Relaxed structures: MgGeP2O8

In MgGeP2O8, every P atom was replaced by N, As or Sb. Each began in the structure of MgGeP2O8, and the atoms and the lattice relaxed within its symmetry.

MgGeP2O8 (C2/m), relaxed in r2SCAN+D3(BJ)-ATM:
{"group": "C2/m", "cell": {"a": 7.644, "b": 5.136, "c": 6.32, "beta": 90.9}, "sites": [["Ge", "2c", 0, 0, 0.5], ["Mg", "2a", 0, 0, 0], ["O", "4i", 0.2359, 0, 0.4614], ["O", "4i", 0.2458, 0.5, 0.9416], ["O", "8j", 0.0296, 0.2521, 0.7216], ["P", "4i", 0.1499, 0.5, 0.7357]]}

MgGeN2O8 (C2/m), unstable to distortion according to a learned potential, relaxed in PBEsol:
{"group": "C2/m", "cell": {"a": 7.543, "b": 4.875, "c": 6.198, "beta": 90.4}, "sites": [["Ge", "2c", 0, 0, 0.5], ["Mg", "2a", 0, 0, 0], ["N", "4i", 0.1585, 0.5, 0.2717], ["O", "4i", 0.2361, 0.5, 0.0962], ["O", "4i", 0.2438, 0.5, 0.4549], ["O", "8j", 0.0277, 0.2564, 0.271]]}

MgGeAs2O8 (C2/m), relaxed in PBEsol:
{"group": "C2/m", "cell": {"a": 7.94, "b": 5.375, "c": 6.402, "beta": 91.25}, "sites": [["As", "4i", 0.1513, 0.5, 0.7356], ["Ge", "2c", 0, 0, 0.5], ["Mg", "2a", 0, 0, 0], ["O", "4i", 0.2325, 0, 0.4841], ["O", "4i", 0.2496, 0, 0.0367], ["O", "8j", 0.0194, 0.2411, 0.7234]]}

MgGeSb2O8 (C2/m), relaxed in PBEsol:
{"group": "C2/m", "cell": {"a": 8.617, "b": 5.524, "c": 6.298, "beta": 92.28}, "sites": [["Ge", "2c", 0, 0, 0.5], ["Mg", "2a", 0, 0, 0], ["O", "4i", 0.2168, 0, 0.5071], ["O", "4i", 0.23, 0, 0.0086], ["O", "8j", 0.0108, 0.2377, 0.7238], ["Sb", "4i", 0.1601, 0.5, 0.7355]]}

MgGeSb2O8 (C2/m), relaxed in r2SCAN+D3(BJ)-ATM:
{"group": "C2/m", "cell": {"a": 8.534, "b": 5.524, "c": 6.238, "beta": 91.86}, "sites": [["Ge", "2c", 0, 0, 0.5], ["Mg", "2a", 0, 0, 0], ["O", "4i", 0.2167, 0, 0.5029], ["O", "4i", 0.2321, 0, 0.0039], ["O", "8j", 0.0105, 0.2372, 0.7244], ["Sb", "4i", 0.1581, 0.5, 0.7396]]}

MgGeAs2O8 (C2/m), held on the lattice of MgGeP2O8, relaxed in r2SCAN:
{"group": "C2/m", "cell": {"a": 7.676, "b": 5.141, "c": 6.363, "beta": 91.11}, "sites": [["As", "4i", 0.1497, 0.5, 0.7398], ["Ge", "2c", 0, 0, 0.5], ["Mg", "2a", 0, 0, 0], ["O", "4i", 0.2374, 0, 0.4835], ["O", "4i", 0.2446, 0.5, 0.9706], ["O", "8j", 0.0131, 0.2392, 0.725]]}

MgGeAs2O8 (C2/m), held on the lattice of MgGeP2O8, relaxed in PBEsol:
{"group": "C2/m", "cell": {"a": 7.697, "b": 5.148, "c": 6.398, "beta": 91.13}, "sites": [["As", "4i", 0.1504, 0.5, 0.7391], ["Ge", "2c", 0, 0, 0.5], ["Mg", "2a", 0, 0, 0], ["O", "4i", 0.2385, 0, 0.4864], ["O", "4i", 0.2443, 0.5, 0.9708], ["O", "8j", 0.0119, 0.2388, 0.7257]]}
